Relaxed structures: CH on PtSeTe

In the stack, the two sheets are strained by up to about 3% to share a cell.

The stack (C14H14Pt3Se3Te3), relaxed in r2SCAN+rVV10:
37
Lattice="6.6602 0 0 3.3301 5.7679 0 0 0 22.4205" pbc="T T F"
Se 2.22 0 7.003
Se 5.55 1.923 7.003
Se 2.22 3.845 7.003
Pt 0 0 8.311
Pt 3.33 1.923 8.311
Pt 6.66 3.845 8.311
Te 4.44 0 9.724
Te 1.11 1.922 9.724
Te 4.44 3.845 9.725
H 1.737 0.445 12.747
H 6.019 1.269 12.747
H 3.64 2.093 12.746
H 7.922 2.917 12.748
H 5.543 3.741 12.748
H 3.164 4.565 12.747
H 7.446 5.388 12.749
C 1.737 0.444 13.854
C 6.019 1.269 13.854
C 3.64 2.093 13.854
C 7.922 2.917 13.855
C 5.544 3.741 13.855
C 3.164 4.565 13.854
C 7.446 5.388 13.855
C 0.31 0.17 14.315
C 4.591 0.994 14.315
C 2.213 1.818 14.315
C 6.495 2.642 14.315
C 4.116 3.466 14.315
C 8.397 4.29 14.316
C 6.019 5.114 14.316
H 0.31 0.17 15.421
H 4.592 0.994 15.421
H 2.213 1.818 15.421
H 6.494 2.642 15.421
H 4.116 3.466 15.421
H 8.398 4.29 15.422
H 6.019 5.114 15.422
